Relaxed crystal structures

SnSe (P63/mmc), relaxed in r2SCAN+rVV10:
{"group": "P6_3/mmc", "cell": {"a": 4.082, "c": 7.519}, "sites": [["Sn", "2a", 0, 0, 0], ["Se", "2c", "1/3", "2/3", 0.25]]}

PbPo (P63/mmc), relaxed in r2SCAN+rVV10:
{"group": "P6_3/mmc", "cell": {"a": 4.592, "c": 8.038}, "sites": [["Pb", "2a", 0, 0, 0], ["Po", "2c", "1/3", "2/3", 0.25]]}

PbPo (P63/mmc), relaxed in r2SCAN+rVV10:
{"group": "P6_3/mmc", "cell": {"a": 4.516, "c": 8.277}, "sites": [["Po", "2a", 0, 0, 0], ["Pb", "2c", "1/3", "2/3", 0.25]]}

SnPo (P63/mmc), relaxed in r2SCAN+rVV10:
{"group": "P6_3/mmc", "cell": {"a": 4.45, "c": 7.988}, "sites": [["Sn", "2a", 0, 0, 0], ["Po", "2c", "1/3", "2/3", 0.25]]}

NaAu (P63/mmc), relaxed in r2SCAN+rVV10:
{"group": "P6_3/mmc", "cell": {"a": 4.632, "c": 5.297}, "sites": [["Au", "2a", 0, 0, 0], ["Na", "2c", "1/3", "2/3", 0.25]]}

KAu (P63/mmc), relaxed in r2SCAN+rVV10:
{"group": "P6_3/mmc", "cell": {"a": 5.324, "c": 5.314}, "sites": [["Au", "2a", 0, 0, 0], ["K", "2c", "1/3", "2/3", 0.25]]}

SrPt (P63/mmc), relaxed in r2SCAN+rVV10:
{"group": "P6_3/mmc", "cell": {"a": 4.816, "c": 5.392}, "sites": [["Pt", "2a", 0, 0, 0], ["Sr", "2c", "1/3", "2/3", 0.25]]}
